Relaxed structures: amorphous SiO2/HfO2 with an oxide layer of 50% Ba and 50% Eu

Each slab has the added oxide between SiO2 below and HfO2 above. Learned potentials melted, quenched and relaxed it. DFT then relaxed only its middle, for up to 12 steps.

A slab (Ba4Eu4Hf24O106Si24), relaxed in r2SCAN:
162
Lattice="10.5 0 0 0 10.5 0 0 0 30" pbc="T T F"
O 2.17 0.05 5.509
O 4.675 0.869 5.534
O 9.89 1.242 5.468
O 7.197 1.579 5.711
O 4.207 8.718 5.87
O 5.341 3.475 5.989
Si 3.661 10.243 6.139
Si 0.76 0.581 6.162
O 4.379 6.017 6.248
Si 5.706 1.906 6.254
O 2.787 3.875 6.351
Si 8.631 1.666 6.461
Si 4.265 4.461 6.703
Si 4.683 7.5 6.861
O 0.191 9.733 6.868
O 0.354 4.46 7.019
O 1.183 1.843 7.087
O 8.65 3.185 7.051
O 6.298 7.531 7.122
Si 1.56 3.396 7.298
O 8.454 5.859 7.425
O 8.646 0.603 7.704
Si 9.352 4.511 7.654
O 3.704 10.429 7.764
O 5.608 1.663 7.871
Si 7.62 7.162 8.009
O 8.622 8.437 8.007
Si 9.533 9.768 8.011
O 3.813 7.754 8.217
O 4.452 4.374 8.327
Si 4.726 0.668 8.794
O 2.054 3.38 8.843
O 9.582 4.357 9.25
O 2.479 5.871 9.31
Si 3.192 4.442 9.398
O 10.229 9.664 9.472
O 7.58 6.571 9.551
Si 3.175 7.318 9.648
O 5.922 10.453 9.715
O 1.893 8.304 9.86
O 3.682 1.162 9.969
O 10.111 6.918 9.989
Ba 0 1.893 10.171
Si 8.983 5.739 10.191
Si 0.356 8.331 10.297
O 7.887 1.674 10.756
O 4.236 7.243 10.806
O 3.585 4.088 10.908
Si 6.703 0.679 11.031
Si 3.881 1.014 11.604
O 0.963 3.721 11.643
O 8.489 5.338 11.627
O 0.194 8.69 11.837
O 5.444 1.356 11.861
Ba 6.316 7.17 11.99
Si 2.481 3.724 12.098
O 7.225 9.977 12.079
O 3.461 10.043 12.175
O 2.892 2.075 12.342
O 10.295 0.82 12.384
Si 0.034 9.867 12.957
Ba 8.894 3.073 13.081
O 2.849 4.353 13.526
Si 3.022 9.677 13.733
Si 7.692 9.976 13.662
O 9.215 9.361 13.816
O 1.378 9.795 13.88
O 6.641 8.864 14.279
O 3.526 8.339 14.441
O 3.602 0.434 14.614
O 7.699 0.771 14.603
Eu 2.413 2.352 14.755
O 0.289 2.739 14.888
O 6.509 6.484 15.343
Ba 3.724 6.029 15.485
O 8.564 3.78 15.674
Si 6.692 8.037 15.706
O 3.8 3.511 15.975
Si 10.015 3.266 16.2
O 8.138 8.295 16.408
Eu 8.533 0.062 16.633
Eu 3.784 10.259 16.727
O 0.263 4.596 16.844
Eu 8.176 5.603 16.837
O 5.562 8.563 16.804
O 2.151 1.284 16.88
Si 4.82 3.199 17.142
O 5.291 1.627 17.211
O 9.883 1.898 17.178
O 5.907 4.431 17.178
Hf 0.938 1.165 18.42
O 2.087 9.697 18.441
O 9.999 10.007 18.505
O 7.322 10.415 18.487
O 8.99 4.171 18.598
O 7.031 6.515 18.647
O 1.755 6.653 18.626
O 4.145 3.422 18.667
O 9.723 6.789 18.653
O 4.536 6.635 18.78
O 1.308 3.109 18.918
Hf 0.453 4.955 18.893
Hf 5.829 8.253 18.945
O 4.702 10.048 18.853
Hf 0.652 8.304 19.1
O 6.699 3.074 19.173
Hf 5.804 4.92 19.232
Hf 5.93 1.257 19.25
O 2.098 1.18 20.166
Hf 8.44 6.634 20.249
O 7.368 8.455 20.23
Hf 8.615 10.237 20.188
Hf 2.918 3.119 20.265
Hf 8.407 3.21 20.265
Hf 3.133 6.583 20.259
Hf 3.222 10.012 20.273
O 1.991 4.918 20.431
O 9.806 1.473 20.454
O 2.031 8.344 20.589
O 7.329 1.232 20.668
O 4.52 1.417 20.696
O 7.262 4.997 20.66
O 9.853 4.963 20.732
O 4.614 8.342 20.682
O 9.861 8.447 20.692
O 4.477 4.898 20.754
O 8.676 3.15 22.348
O 8.67 6.66 22.349
O 8.666 10.16 22.347
O 3.425 3.156 22.352
O 3.418 6.665 22.356
O 3.416 10.163 22.353
O 0.704 3.157 22.541
O 5.953 3.158 22.541
O 0.696 6.659 22.548
O 0.694 10.16 22.547
O 5.944 10.159 22.549
O 5.945 6.66 22.55
Hf 4.832 1.41 22.836
Hf 10.082 1.409 22.833
Hf 4.836 4.907 22.837
Hf 10.087 4.905 22.832
Hf 4.829 8.411 22.841
Hf 10.081 8.41 22.834
Hf 2.169 3.157 23.935
Hf 7.42 3.154 23.932
Hf 2.167 6.66 23.938
Hf 7.42 6.657 23.934
Hf 2.165 10.161 23.938
Hf 7.417 10.158 23.934
O 3.46 1.41 24.31
O 8.71 1.404 24.307
O 3.464 4.908 24.306
O 8.715 4.904 24.3
O 3.459 8.415 24.314
O 8.711 8.409 24.304
O 1.018 1.413 24.362
O 6.27 1.411 24.362
O 1.023 4.907 24.361
O 6.276 4.906 24.361
O 1.018 8.41 24.361
O 6.271 8.409 24.364

A slab (Ba4Eu4Hf24O106Si24), relaxed in r2SCAN:
162
Lattice="10.5 0 0 0 10.5 0 0 0 30" pbc="T T F"
O 2.688 8.373 5.443
O 8.114 7.74 5.54
O 5.634 8.903 5.482
O 8.917 5.226 5.775
O 0.233 7.231 5.764
O 9.83 2.774 5.987
O 2.514 5.866 6.112
Si 4.132 8.754 6.144
O 7.098 3.295 6.191
Si 9.237 6.753 6.203
O 1.936 1.716 6.263
Si 1.753 7.309 6.29
Si 7.04 8.724 6.287
O 4.945 4.82 6.433
O 4.581 2.198 6.452
Si 8.638 3.799 6.488
O 7.721 10.191 6.506
Si 0.407 1.832 6.814
O 3.812 10.216 6.752
O 10.269 0.332 6.859
Si 5.612 3.394 6.856
Si 3.354 1.25 6.964
Si 3.883 5.871 7.008
O 4.424 7.41 7.033
Si 8.854 0.055 7.618
O 9.16 6.843 7.826
O 6.888 8.104 7.808
O 1.863 7.658 7.91
O 8.757 3.938 8.115
O 0.353 2.418 8.353
O 3.043 1.366 8.532
O 8.46 1.379 8.468
O 5.71 3.415 8.461
O 3.432 5.638 8.563
Si 8.254 7.881 8.68
O 9.001 9.326 8.663
Si 9.342 2.672 8.946
Si 2.546 6.866 9.188
Si 5.657 3.05 10.041
O 1.275 6.239 9.99
O 7.807 7.188 10.038
Si 3.101 1.34 10.123
O 3.326 7.876 10.243
O 4.197 2.481 10.493
O 9.315 2.845 10.509
O 6.681 1.914 10.591
O 3.27 10.299 10.569
O 1.702 1.829 10.82
O 6.041 4.383 10.878
Si 4.338 9.098 11.199
O 5.589 10.204 11.247
O 5.514 7.839 11.365
Si 0.996 5.684 11.504
Si 7.093 7.464 11.474
O 9.967 5.133 11.582
O 1.98 4.366 11.718
Ba 0.943 9.151 11.655
Si 6.343 0.966 11.892
Si 9.437 3.641 11.897
Si 1.657 2.817 12.124
O 8.161 8.52 12.056
Si 6.664 4.576 12.388
O 7.093 6.143 12.412
O 1.35 6.822 12.534
O 8.018 3.69 12.645
O 7.725 0.51 12.654
O 0.104 2.831 12.72
O 3.629 9.082 12.748
O 5.564 1.711 13.086
Ba 3.86 6.3 13.064
O 2.638 2.21 13.205
Si 8.413 9.606 13.241
O 9.963 9.884 13.446
O 5.525 4.292 13.457
Hf 4.239 2.83 14.318
Si 3.566 9.407 14.403
O 7.567 9.18 14.546
O 3.329 4.57 14.784
O 4.373 0.198 14.942
O 1.994 9.46 14.885
Eu 6.847 0.823 15.138
O 4 7.999 15.112
Ba 0.54 1.265 15.195
O 8.82 0.671 15.948
O 2.905 2.402 15.917
O 5.63 2.681 15.911
O 0.008 7.173 16.228
O 7.971 4.903 16.602
Hf 1.617 8.227 16.554
Eu 8.879 8.998 16.57
Hf 2.85 4.265 16.713
O 0.907 4.497 16.738
O 4.853 5.137 16.969
Eu 4.98 7.313 17.011
O 6.224 0.252 17.163
Eu 4.138 1.084 17.276
Hf 6.421 3.936 17.297
Hf 9.734 5.481 17.264
O 6.996 7.945 17.304
O 0.594 9.602 17.332
O 2.761 6.957 17.744
O 7.759 2.556 18.127
O 3.502 3.202 18.335
O 3.446 9.876 18.431
O 9.005 6.957 18.506
O 8.443 9.719 18.665
Hf 7.167 0.708 18.891
O 9.756 4.523 19.062
O 5.17 7.234 19.275
Hf 7.168 8.056 19.281
O 5.267 1.46 19.368
O 6.152 3.995 19.413
Hf 3.165 6.851 19.837
Hf 8.177 3.479 19.921
O 1.089 6.998 19.886
O 6.169 9.67 19.942
Ba 0.328 9.885 20.032
Hf 4.313 3.213 20.149
Hf 4.249 10.257 20.237
Hf 9.754 6.426 20.301
O 8.165 1.603 20.582
O 3.306 4.98 20.593
O 8.599 8.12 20.732
O 3.206 1.492 20.75
O 3.092 8.624 20.773
O 8.172 5.215 20.852
O 9.675 3.244 22.386
O 4.424 3.252 22.383
O 4.43 6.744 22.383
O 9.679 6.747 22.383
O 4.429 10.242 22.386
O 9.678 10.244 22.385
O 1.899 3.245 22.581
O 7.149 3.245 22.58
O 1.905 6.747 22.575
O 7.154 6.747 22.582
O 1.902 10.246 22.581
O 7.152 10.244 22.577
Hf 3.015 1.496 22.87
Hf 8.266 1.496 22.869
Hf 3.018 4.996 22.867
Hf 8.266 4.996 22.869
Hf 3.021 8.496 22.869
Hf 8.271 8.496 22.87
Hf 0.429 3.244 23.969
Hf 5.678 3.246 23.967
Hf 0.436 6.745 23.965
Hf 5.683 6.745 23.969
Hf 0.433 10.243 23.969
Hf 5.686 10.244 23.967
O 4.389 1.501 24.338
O 9.638 1.496 24.342
O 4.386 4.998 24.344
O 9.639 4.998 24.34
O 4.394 8.495 24.343
O 9.645 8.497 24.343
O 1.579 1.494 24.396
O 6.829 1.494 24.392
O 1.579 4.996 24.39
O 6.828 4.994 24.393
O 1.585 8.494 24.392
O 6.835 8.497 24.395

A slab (Ba4Eu4Hf24O106Si24), relaxed in r2SCAN:
162
Lattice="10.5 0 0 0 10.5 0 0 0 30" pbc="T T F"
O 8.064 9.692 5.358
O 6.904 7.275 5.599
O 8.141 2.042 5.8
O 1.685 6.778 5.869
O 9.667 7.594 5.874
O 1.143 9.414 5.863
O 4.306 6.373 5.996
Si 8.178 8.204 6.063
O 1.596 1.596 6.177
O 2.412 4.269 6.237
Si 8.206 0.493 6.353
Si 0.683 7.931 6.397
Si 2.838 5.842 6.523
O 10.346 3.455 6.552
Si 0.858 0.258 6.745
Si 5.647 7.048 6.652
Si 1.409 3.101 6.81
O 9.749 0.4 6.867
Si 8.802 3.103 6.876
O 8.108 4.556 7.051
O 6.993 0.261 7.448
O 5.395 8.51 7.381
O 7.948 8.412 7.684
O 6.148 6.028 7.8
O 0.767 7.976 8.027
O 2.857 6.079 8.117
Si 6.639 9.309 8.116
O 8.52 2.298 8.273
O 1.36 10.481 8.268
O 1.627 2.932 8.397
Si 7.375 5.182 8.368
Si 0.899 9.18 9.118
O 6.852 3.969 9.302
O 8.345 6.025 9.36
Si 7.676 2.612 9.642
Si 2.81 6.118 9.749
O 6.407 9.396 9.699
O 9.903 9.317 9.792
Si 1.727 3.462 9.89
O 0.305 4.19 10.212
O 2.923 4.489 10.158
O 4.301 6.751 10.153
O 6.523 1.687 10.291
O 1.596 6.809 10.433
O 1.927 9.359 10.393
O 1.731 2.164 10.882
O 8.807 2.64 10.866
Si 8.115 6.137 10.963
O 6.56 5.905 11.313
Si 9.396 8.95 11.264
Si 6.475 9.495 11.307
Si 9.81 3.827 11.389
Si 5.188 6.739 11.475
O 8.795 7.49 11.471
O 4.167 2.052 11.588
O 8.065 9.822 11.684
Si 5.733 1.746 11.75
O 8.878 5.031 11.833
O 5.787 8.188 11.927
Si 1.727 9.293 11.987
O 5.728 0.15 12.122
Si 2.685 1.746 12.112
O 0.085 9.338 12.322
O 2.34 0.215 12.581
O 4.288 6.183 12.702
O 0.013 3.371 12.796
O 2.36 8.081 12.84
O 6.47 2.544 12.904
O 1.829 5.387 13.317
Ba 8.619 1.335 13.378
O 2.434 2.735 13.402
Si 2.894 6.647 13.424
Si 1.311 3.892 13.718
O 3.283 6.897 14.963
O 0.862 3.854 15.243
Ba 5.776 3.602 15.47
O 7.948 2.084 15.676
O 7.026 5.921 15.83
Eu 5.253 7.278 16.164
O 6.939 8.862 16.402
Eu 9.546 3.403 16.549
Eu 8.577 7.236 16.707
Ba 1.856 10.282 16.889
Ba 2.032 5.777 16.957
Eu 7.249 0.41 17.117
O 4.574 5.413 17.235
O 5.359 1.648 17.251
O 9.929 5.482 17.287
O 10.187 8.798 17.254
O 10.479 1.674 17.359
O 3.83 8.321 17.609
O 8.881 3.493 18.912
O 8.759 0.136 18.951
O 3.563 0.188 18.998
O 3.636 3.49 19.008
O 6.201 3.576 19.049
O 8.658 7.127 18.961
O 0.871 3.713 19.087
O 0.79 7.055 19.102
O 5.853 7.105 19.071
O 6.137 10.46 19.094
O 0.851 0.001 19.216
Hf 4.834 1.845 19.204
Hf 4.933 5.148 19.155
Hf 4.744 8.934 19.24
Hf 10.104 1.791 19.333
Hf 9.975 5.329 19.344
Hf 10.002 8.85 19.271
O 3.24 5.609 20.21
Hf 2.23 3.598 20.535
Hf 2.257 0.134 20.63
Hf 7.46 0.068 20.64
Hf 7.483 3.534 20.592
Hf 7.299 7.107 20.573
O 3.26 8.703 20.565
O 8.511 5.329 20.733
Hf 1.989 7.113 20.684
O 8.595 1.815 20.816
O 3.32 1.856 20.825
O 8.524 8.828 20.757
O 6.054 1.815 20.98
O 0.843 1.872 21.002
O 6.016 5.322 21.028
O 0.787 5.346 21.08
O 0.742 8.801 21.073
O 6.009 8.817 21.067
O 1.938 0.08 22.698
O 7.188 0.086 22.706
O 1.938 3.587 22.699
O 7.194 3.583 22.707
O 1.943 7.082 22.699
O 7.194 7.077 22.704
O 4.662 0.085 22.901
O 9.908 0.083 22.89
O 4.664 3.583 22.892
O 9.914 3.587 22.903
O 4.666 7.083 22.9
O 9.915 7.086 22.895
Hf 0.524 1.833 23.179
Hf 5.779 1.835 23.19
Hf 0.529 5.337 23.184
Hf 5.781 5.332 23.187
Hf 0.528 8.836 23.18
Hf 5.777 8.834 23.187
Hf 3.188 0.083 24.285
Hf 8.442 0.082 24.287
Hf 3.191 3.582 24.283
Hf 8.442 3.584 24.294
Hf 3.19 7.082 24.286
Hf 8.444 7.083 24.288
O 1.891 1.833 24.651
O 4.333 1.837 24.711
O 7.144 1.837 24.666
O 9.586 1.829 24.707
O 1.893 5.338 24.661
O 4.335 5.329 24.706
O 7.145 5.333 24.665
O 9.588 5.338 24.712
O 1.895 8.835 24.655
O 4.336 8.832 24.711
O 7.147 8.833 24.657
O 9.589 8.836 24.708

A slab (Ba4Eu4Hf24O106Si24), relaxed in r2SCAN:
162
Lattice="10.5 0 0 0 10.5 0 0 0 30" pbc="T T F"
O 3.106 8.949 5.4
O 0.48 10.253 5.429
O 5.95 8.423 5.551
O 4.925 0.256 5.88
O 8.492 9.428 5.987
O 8.967 1.576 6.129
Si 4.584 9.181 6.077
Si 1.683 9.349 6.123
O 7.892 6.78 6.226
Si 9.61 0.079 6.307
Si 7.364 8.308 6.395
O 0.907 7.991 6.516
O 6.48 2.259 6.643
O 8.209 4.13 6.819
O 10.202 5.732 6.938
Si 5.309 1.259 7.084
Si 8.014 2.541 7.051
Si 8.597 5.654 7.17
O 2.145 10.183 7.435
O 3.987 2.076 7.453
Si 0.682 6.831 7.594
O 4.511 8.769 7.672
O 10.131 0.107 7.865
O 2.105 6.207 7.966
O 7.072 8.589 7.978
O 5.833 0.377 8.347
Si 1.116 0.447 8.428
O 1.533 2.036 8.413
O 8.243 2.182 8.623
Si 5.747 9.278 8.617
Si 3.064 2.583 8.651
O 3.358 4.165 8.719
O 8.265 6.064 8.72
O 0.012 7.313 8.999
Si 2.675 5.5 9.286
Si 9.152 6.908 9.752
O 3.834 6.398 9.945
O 1.326 0.003 9.991
O 3.766 2.091 10.034
Si 8.324 2.817 10.138
O 5.213 8.71 10.056
O 9.88 3.43 10.297
O 8.407 8.216 10.273
O 7.247 3.916 10.449
O 1.524 5.071 10.364
Si 4.115 7.756 10.874
Si 0.084 4.669 11.013
O 9.671 6.021 11.015
O 2.581 8.436 10.979
O 8.264 1.57 11.207
Si 2.159 9.97 11.27
Si 4.19 1.642 11.511
O 3.553 0.184 11.648
Si 7.997 8.533 11.798
O 7.013 9.819 11.828
O 5.745 1.624 11.919
Ba 5.552 4.877 11.867
Si 7.201 0.896 12.226
O 7.387 7.084 12.336
O 4.535 7.215 12.281
O 3.508 2.745 12.518
O 0.335 4.509 12.612
O 9.266 8.877 12.72
O 1.329 10.105 12.683
Ba 0.76 7.361 13.329
O 0.34 1.992 13.424
O 7.639 0.966 13.789
Si 0.427 3.54 13.921
Si 1.124 0.656 13.951
Si 7.306 6.909 13.971
Si 3.214 2.748 14.146
O 1.983 3.8 14.446
O 6.571 5.518 14.355
O 2.589 1.25 14.461
O 6.645 8.312 14.456
O 8.785 7.011 14.673
Eu 8.501 9.627 14.726
O 4.564 3.309 14.829
O 9.816 3.91 15.002
O 0.219 10.408 15.059
O 0.857 6.997 15.914
Hf 5.482 4.712 15.981
O 4.569 6.423 16.025
Eu 9.589 5.742 16.376
Eu 5.576 8.437 16.404
Ba 8.44 2.083 16.51
O 7.518 9.87 16.777
O 7.285 4.469 17.019
Eu 2.521 6.018 17.024
O 3.958 9.611 16.954
O 4.165 4.239 17.432
O 0.695 4.55 17.377
Ba 0.746 9.361 17.636
O 2.726 7.769 18.487
O 9.047 8.362 18.598
O 9.129 0.665 18.661
O 5.899 8.428 18.661
O 9.288 5.834 18.783
O 2.43 0.261 18.91
O 5.743 0.448 18.899
Hf 4.06 9.594 18.915
Hf 7.612 9.712 18.878
O 5.803 5.869 18.962
Hf 7.52 4.756 19.124
Hf 0.367 4.483 19.304
O 2.362 5.279 19.253
Hf 4.31 4.45 19.407
O 8.981 3.357 19.455
O 6.176 3.366 19.66
O 0.837 2.684 19.95
O 3.808 2.737 20.232
Hf 9.351 7.314 20.346
O 0.663 8.136 20.29
Hf 9.474 1.595 20.372
Hf 2.344 7.068 20.39
Hf 2.279 1.391 20.475
Hf 5.661 1.611 20.467
Hf 5.849 7.27 20.466
O 4.068 8.258 20.569
O 7.564 8.428 20.625
O 7.585 0.755 20.824
O 0.449 5.707 20.925
O 7.595 5.811 20.873
O 0.509 0.437 20.992
O 4.089 0.366 20.964
O 4.18 5.748 20.975
O 2.318 1.694 22.568
O 5.819 1.693 22.572
O 9.319 1.694 22.572
O 2.32 6.946 22.578
O 5.819 6.941 22.575
O 9.322 6.946 22.574
O 2.322 4.418 22.767
O 5.821 4.415 22.768
O 9.322 4.418 22.772
O 2.322 9.666 22.77
O 5.822 9.665 22.766
O 9.32 9.666 22.768
Hf 0.57 0.281 23.053
Hf 4.073 0.279 23.052
Hf 7.572 0.281 23.055
Hf 0.571 5.533 23.059
Hf 4.072 5.532 23.057
Hf 7.572 5.53 23.057
Hf 2.321 2.943 24.154
Hf 5.821 2.943 24.158
Hf 9.321 2.943 24.158
Hf 2.32 8.195 24.162
Hf 5.821 8.194 24.159
Hf 9.32 8.194 24.159
O 0.571 1.648 24.525
O 4.071 1.647 24.523
O 7.572 1.647 24.529
O 0.57 6.899 24.533
O 4.072 6.898 24.53
O 7.571 6.898 24.528
O 0.574 4.088 24.582
O 4.071 4.089 24.582
O 7.57 4.088 24.584
O 0.57 9.342 24.582
O 4.072 9.34 24.583
O 7.569 9.339 24.583

A slab (Ba4Eu4Hf24O106Si24), relaxed in r2SCAN:
162
Lattice="10.5 0 0 0 10.5 0 0 0 30" pbc="T T F"
O 5.563 3.87 5.5
O 8.309 4.967 5.514
O 2.836 3.386 5.734
O 0.028 6.51 5.773
O 0.514 9.245 5.889
O 0.252 3.848 5.997
O 1.137 1.319 6.192
Si 7.028 4.199 6.202
Si 9.777 5.136 6.236
O 6.629 0.207 6.394
O 9.182 0.542 6.413
O 7.637 2.713 6.41
Si 4.324 3.213 6.376
O 4.456 1.588 6.505
Si 1.472 2.885 6.47
Si 0.607 7.782 6.604
O 4.326 9.26 6.553
Si 0.201 0.11 6.725
Si 5.103 0.162 6.946
Si 7.81 1.194 6.91
O 2.194 7.564 6.922
O 6.644 5.121 7.497
Si 3.623 8.075 7.492
O 4.559 6.758 7.706
O 4.365 4.037 7.799
O 9.522 5.233 7.823
O 10.154 7.907 7.927
O 1.792 2.909 8.062
Si 5.218 5.362 8.265
O 0.399 10.289 8.346
O 7.838 1.337 8.511
O 5.194 0.178 8.554
O 10.059 2.105 8.948
O 3.38 8.829 8.918
Si 10.381 8.952 9.159
Si 0.976 2.691 9.402
Si 9.683 4.913 9.403
Si 8.606 2.185 9.623
Si 4.581 9.698 9.713
O 8.422 3.865 9.894
O 0.541 4.174 9.885
O 5.04 5.34 9.876
O 9.047 9.431 9.922
O 9.957 6.275 10.222
O 2.461 6.31 10.28
O 0.885 8.346 10.29
O 5.51 8.511 10.337
O 1.596 1.839 10.611
Si 0.96 6.783 10.803
O 4.338 0.232 10.945
O 2.961 3.916 10.939
Si 3.656 5.373 10.887
O 8.511 1.381 11.018
Si 8.727 10.227 11.309
O 5.781 2.603 11.384
Si 2.28 2.726 11.813
Si 6.307 8.368 11.773
O 7.327 9.627 11.797
Eu 6.485 4.692 11.875
Si 4.879 1.431 11.964
O 6.92 6.914 12.027
O 4.42 5.62 12.264
O 0.965 6.55 12.381
O 9.815 10.224 12.446
O 3.458 1.978 12.584
O 1.219 3.173 12.921
O 5.253 8.686 13.011
O 5.536 0.789 13.342
Ba 1.155 8.891 13.563
Ba 9.365 2.005 13.675
O 7.03 4.184 13.954
Si 4.827 9.945 14.014
Eu 1.209 5.059 14.102
O 3.238 10.085 14.09
O 9.557 4.747 14.8
Ba 5.509 6.733 14.789
O 3.272 5.515 14.919
Si 7.985 4.494 15.285
O 8.281 0.579 15.472
O 1.048 6.932 15.49
O 5.468 9.747 15.494
O 0.308 10.4 15.579
Ba 2.471 1.279 15.908
O 7.644 5.912 15.976
Eu 6.308 1.272 16.21
Si 9.381 10.21 16.248
O 1.358 4.083 16.287
O 7.886 3.267 16.426
O 8.794 8.661 16.429
O 4.513 2.576 16.604
Hf 2.588 6.125 16.595
Eu 9.713 6.538 16.634
O 3.986 7.506 16.929
O 9.278 0.043 17.905
O 3.231 10.135 18.061
O 6.27 10.133 18.108
Hf 1.059 3.85 18.193
O 3.184 4.864 18.172
O 9.611 4.852 18.189
O 1.166 6.161 18.198
O 6.488 2.186 18.256
Hf 4.66 8.749 18.341
Hf 4.558 3.334 18.388
O 6.21 4.654 18.354
Hf 7.973 8.894 18.358
O 2.42 2.33 18.582
O 10.085 2.473 18.644
Hf 8.066 3.54 18.589
O 6.494 7.595 18.656
O 9.217 7.489 18.816
Hf 2.905 0.694 19.697
O 4.271 7.268 19.695
Hf 6.307 0.882 19.815
Hf 9.712 0.867 19.752
Hf 6.07 5.965 19.805
O 4.587 1.945 19.891
Hf 2.67 6.101 19.874
Hf 10.142 6.137 19.87
O 8.042 2.07 20.099
O 1.02 0.04 20.156
O 1.104 4.579 20.249
O 8 4.961 20.208
O 4.643 9.929 20.237
O 8.073 9.932 20.164
O 4.501 4.752 20.328
O 1.149 7.268 20.425
O 2.8 0.643 21.903
O 6.305 0.641 21.902
O 9.804 0.645 21.903
O 2.809 5.894 21.916
O 6.308 5.893 21.916
O 9.811 5.898 21.922
O 2.804 3.367 22.107
O 6.307 3.366 22.105
O 9.807 3.37 22.111
O 2.809 8.614 22.1
O 6.307 8.612 22.101
O 9.808 8.617 22.108
Hf 1.057 4.485 22.404
Hf 4.557 4.482 22.396
Hf 8.057 4.484 22.401
Hf 1.059 9.732 22.384
Hf 4.558 9.73 22.382
Hf 8.056 9.73 22.386
Hf 2.804 1.892 23.491
Hf 6.305 1.892 23.489
Hf 9.804 1.892 23.492
Hf 2.81 7.147 23.498
Hf 6.308 7.146 23.499
Hf 9.81 7.149 23.505
O 1.052 0.597 23.86
O 4.555 0.599 23.854
O 8.054 0.597 23.859
O 1.055 3.038 23.925
O 4.555 3.04 23.92
O 8.054 3.039 23.924
O 1.065 5.851 23.879
O 4.56 5.85 23.871
O 8.058 5.851 23.876
O 1.062 8.295 23.918
O 4.559 8.295 23.919
O 8.056 8.294 23.92

A slab (Ba4Eu4Hf24O106Si24), relaxed in r2SCAN:
162
Lattice="10.5 0 0 0 10.5 0 0 0 29" pbc="T T F"
O 8.124 0.929 5.021
O 9.106 3.44 5.221
O 7.974 6.078 5.165
O 7.489 8.835 5.238
O 5.513 0.102 5.334
O 0.269 1.223 5.293
Si 9.298 1.867 5.659
Si 7.098 10.354 5.682
O 2.879 0.58 5.833
O 4.642 2.486 5.926
Si 8.251 4.642 5.943
Si 7.268 7.373 5.918
O 5.643 7.14 5.958
O 6.774 4.021 6.143
O 1.047 9.253 6.097
Si 1.318 0.357 6.213
Si 4.408 0.924 6.217
O 4.247 4.987 6.18
O 2.831 7.26 6.277
Si 5.257 3.793 6.612
Si 4.265 6.544 6.6
Si 1.547 7.996 7.004
O 7.22 0.104 7.294
O 9.171 1.807 7.279
O 9.016 5.047 7.332
O 0.276 7.023 7.286
O 8.074 7.434 7.352
O 4.71 0.629 7.807
O 1.049 0.831 7.75
Si 9.333 6.546 7.906
O 5.75 8.758 8.111
O 5.366 3.629 8.225
O 4.401 6.579 8.222
Si 6.03 10.327 8.348
Si 10.263 1.562 8.431
O 2.059 8.61 8.411
O 2.837 3.448 8.784
O 0.2 2.963 9.122
Si 5.077 7.71 9.156
O 9.83 0.473 9.547
Si 4.302 3.767 9.502
O 9.347 6.431 9.519
O 6.474 0.334 9.776
Si 1.619 3.239 9.941
Si 2.409 8.487 9.96
O 6.263 7.147 10.079
O 4.03 8.54 10.113
Ba 7.529 3.666 10.234
O 4.838 2.518 10.401
O 4.425 5.02 10.472
O 1.959 7.075 10.537
O 1.589 9.705 10.608
Si 0.003 10.09 10.742
O 1.401 4.579 10.791
O 9.676 8.701 10.791
O 1.774 2.024 11.007
Si 9.44 7.128 11.011
Si 6.778 0.323 11.402
O 7.962 1.382 11.561
Si 1.516 5.955 11.628
Si 6.66 7.635 11.586
O 6.883 9.225 11.659
O 8.063 6.845 11.796
O 10.478 6.371 11.958
O 10.475 0.42 12.109
O 5.395 0.849 12.118
Si 5.04 2.465 12.052
O 6.3 3.473 12.382
Si 1.319 1.407 12.494
O 5.643 7.188 12.706
O 3.84 3.003 12.939
Eu 4.497 5.174 12.881
O 2.389 5.973 12.956
O 2.387 0.515 13.28
O 0.496 2.418 13.465
Eu 8.866 1.616 13.709
Ba 4.463 9.465 13.662
O 7.116 0.075 13.897
O 4.497 6.121 14.909
O 9.634 10.371 15.016
O 9.01 4.554 15.405
O 10.48 6.812 15.406
Ba 6.917 6.476 15.533
Ba 1.775 1.492 15.661
Eu 2.57 6.344 15.664
O 1.253 4.464 15.772
Hf 7.447 10.394 15.767
O 7.87 1.835 15.879
Si 10.333 5.264 15.932
Hf 10.341 8.805 16.039
O 5.572 9.42 16.009
O 1.847 8.593 16.248
O 8.326 8.62 16.451
Eu 8.469 3.446 17.379
O 0.07 2.504 17.642
O 7.066 5.144 17.647
O 10.274 5.223 17.642
O 3.031 2.581 17.676
O 2.819 5.422 17.678
O 0.173 10.308 17.671
O 3.357 10.428 17.887
O 6.985 10.439 17.931
O 10.271 7.949 18.031
Hf 5.117 9.295 17.978
Hf 1.573 3.789 18.138
O 3.721 7.904 18.352
Hf 1.805 8.993 18.359
O 6.525 7.835 18.455
Hf 8.385 8.821 18.53
O 8.51 2.124 19.21
Hf 10.41 1.175 19.272
Hf 3.391 1.397 19.314
O 5.218 2.273 19.314
Hf 6.972 6.01 19.388
Hf 3.273 6.253 19.415
Hf 10.313 6.351 19.44
Hf 6.791 1.183 19.553
O 1.561 2.345 19.692
O 1.593 7.477 19.67
O 8.586 7.366 19.807
O 8.695 4.928 19.888
O 1.549 4.981 19.859
O 5.083 5.397 19.87
O 5.185 10.213 19.854
O 8.74 10.214 19.901
O 1.606 10.309 19.868
O 3.375 0.942 21.535
O 6.875 0.942 21.537
O 10.375 0.935 21.539
O 3.376 6.194 21.54
O 6.875 6.195 21.542
O 10.379 6.185 21.542
O 3.377 3.667 21.736
O 6.88 3.669 21.73
O 10.378 3.659 21.733
O 3.377 8.916 21.737
O 6.875 8.916 21.736
O 10.376 8.909 21.724
Hf 1.626 4.781 22.025
Hf 5.128 4.785 22.021
Hf 8.63 4.783 22.024
Hf 1.625 10.029 22.017
Hf 5.126 10.033 22.023
Hf 8.627 10.032 22.018
Hf 3.375 2.194 23.121
Hf 6.877 2.198 23.12
Hf 10.376 2.192 23.124
Hf 3.375 7.444 23.126
Hf 6.876 7.448 23.127
Hf 10.376 7.447 23.122
O 1.625 0.899 23.489
O 5.123 0.904 23.492
O 8.625 0.902 23.491
O 5.129 3.345 23.545
O 1.629 6.152 23.496
O 5.124 6.154 23.495
O 8.627 6.154 23.495
O 1.621 8.594 23.548
O 8.63 8.596 23.547
O 1.624 3.341 23.553
O 8.627 3.344 23.55
O 5.126 8.596 23.554
